Relaxed crystal structures

Fe2(SO4)2(OH)·H2O (P1), relaxed in r2SCAN+U:
{"group": "P1", "cell": {"a": 5.107, "b": 5.202, "c": 7.499, "alpha": 109.16, "beta": 108.64, "gamma": 90.04}, "sites": [["Fe", "1a", 0, 0.5, 0], ["Fe", "1a", 0.5325, 0.0312, 0.5418], ["S", "1a", 0.6085, 0.388, 0.2658], ["S", "1a", 0.4105, 0.6608, 0.7824], ["O", "1a", 0.7399, 0.3713, 0.1142], ["O", "1a", 0.28, 0.6894, 0.9381], ["O", "1a", 0.2981, 0.3317, 0.1637], ["O", "1a", 0.717, 0.7172, 0.886], ["O", "1a", 0.6916, 0.1659, 0.3466], ["O", "1a", 0.3212, 0.8743, 0.6937], ["O", "1a", 0.6825, 0.6574, 0.4229], ["O", "1a", 0.334, 0.3875, 0.6296], ["O", "1a", 0.1344, 0.9034, 0.2669], ["O", "1a", 0.8917, 0.185, 0.767], ["H", "1a", 0.1728, 0.0306, 0.2033], ["H", "1a", 0.9749, 0.9732, 0.3073], ["H", "1a", 1.041, 0.0741, 0.7468]]}

Fe4O5(OH)3 (P1), relaxed in r2SCAN+U:
{"group": "P1", "cell": {"a": 6.084, "b": 6.54, "c": 3.84, "alpha": 91.22, "beta": 89.63, "gamma": 77.12}, "sites": [["Fe", "1a", 0.154, 0.343, 0.25], ["Fe", "1a", 0.6727, 0.3359, 0.2543], ["Fe", "1a", 0.8327, 0.6451, 0.7663], ["Fe", "1a", 0.3338, 0.6318, 0.7618], ["O", "1a", 0.8527, 0.5721, 0.2656], ["O", "1a", 0.341, 0.5497, 0.2601], ["O", "1a", 0.1401, 0.4099, 0.7551], ["O", "1a", 0.6393, 0.415, 0.7585], ["O", "1a", 0.9796, 0.165, 0.2348], ["O", "1a", 0.461, 0.1375, 0.2495], ["O", "1a", 0.0413, 0.8318, 0.7817], ["O", "1a", 0.5295, 0.8405, 0.7589], ["H", "1a", 0.477, 0.0365, 0.4398], ["H", "1a", 0.0205, 0.9561, 0.9379], ["H", "1a", 0.4993, 0.9526, 0.9435]]}

FeO(SO4) (C2/c), relaxed in r2SCAN+U:
{"group": "C2/c", "cell": {"a": 6.723, "b": 7.96, "c": 6.711, "beta": 114.6}, "sites": [["Fe", "4a", 0, 0, 0], ["S", "4e", 0, 0.3306, 0.25], ["O", "4e", 0, 0.9217, 0.25], ["O", "8f", 0.0943, 0.2228, 0.1291], ["O", "8f", 0.1746, 0.4356, 0.4054]]}

Fe2O3(OH) (P1), relaxed in r2SCAN+U:
{"group": "P1", "cell": {"a": 7.706, "b": 7.058, "c": 5.934, "alpha": 102.24, "beta": 90, "gamma": 80}, "sites": [["Fe", "1a", 0.154, 0.335, 0.25], ["Fe", "1a", 0.1571, 0.3373, 0.7511], ["Fe", "1a", 0.3598, 0.6314, 0.0739], ["Fe", "1a", 0.361, 0.628, 0.5739], ["Fe", "1a", 0.6555, 0.3417, 0.2518], ["Fe", "1a", 0.6561, 0.3587, 0.7564], ["Fe", "1a", 0.8602, 0.6362, 0.0756], ["Fe", "1a", 0.8617, 0.6315, 0.5744], ["O", "1a", 0.1232, 0.5434, 0.0354], ["O", "1a", 0.1238, 0.5412, 0.569], ["O", "1a", 0.1817, 0.1722, 0.9453], ["O", "1a", 0.1826, 0.1719, 0.4734], ["O", "1a", 0.3256, 0.8102, 0.3716], ["O", "1a", 0.3264, 0.8106, 0.8671], ["O", "1a", 0.3914, 0.4256, 0.2727], ["O", "1a", 0.4081, 0.421, 0.7719], ["O", "1a", 0.6223, 0.5644, 0.0454], ["O", "1a", 0.6229, 0.5623, 0.5698], ["O", "1a", 0.6837, 0.1898, 0.9391], ["O", "1a", 0.6846, 0.1892, 0.4882], ["O", "1a", 0.8393, 0.8169, 0.3741], ["O", "1a", 0.8422, 0.8175, 0.8682], ["O", "1a", 0.8825, 0.4234, 0.7729], ["O", "1a", 0.8903, 0.4285, 0.2732], ["H", "1a", 0.2674, 0.953, 0.8948], ["H", "1a", 0.2706, 0.9541, 0.4154], ["H", "1a", 0.7826, 0.9572, 0.8901], ["H", "1a", 0.7839, 0.9585, 0.4225]]}

Fe3O5(OH) (Cmc21), relaxed in r2SCAN+U:
{"group": "Cmc2_1", "cell": {"a": 8.855, "b": 13.267, "c": 3.805}, "sites": [["Fe", "4a", 0.5, 0.1849, 0.25], ["Fe", "8b", 0.1725, 0.1691, 0.2497], ["O", "4a", 0, 0.2776, 0.2497], ["O", "8b", 0.3411, 0.2908, 0.2502], ["O", "8b", 0.3515, 0.0986, 0.2504], ["O", "4a", 0, 0.0702, 0.2436], ["H", "4a", 0, 0.0197, 0.4362]]}

FeO(OH)2 (P1), relaxed in r2SCAN+U:
{"group": "P1", "cell": {"a": 5.433, "b": 5.309, "c": 5.193, "alpha": 55.39, "beta": 54.6, "gamma": 56.98}, "sites": [["Fe", "1a", 0.992, 0.025, 0.008], ["Fe", "1a", 0.4763, 0.4944, 0.5142], ["O", "1a", 0.8371, 0.6414, 0.2517], ["O", "1a", 0.2199, 0.9161, 0.5867], ["O", "1a", 0.5865, 0.2968, 0.8978], ["O", "1a", 0.1283, 0.391, 0.7892], ["O", "1a", 0.7233, 0.1506, 0.4045], ["O", "1a", 0.3721, 0.7286, 0.1308], ["H", "1a", 0.9549, 0.5492, 0.0741], ["H", "1a", 0.0347, 0.9875, 0.5401], ["H", "1a", 0.4412, 0.1751, 0.0968], ["H", "1a", 0.4789, 0.5718, 1.0193]]}
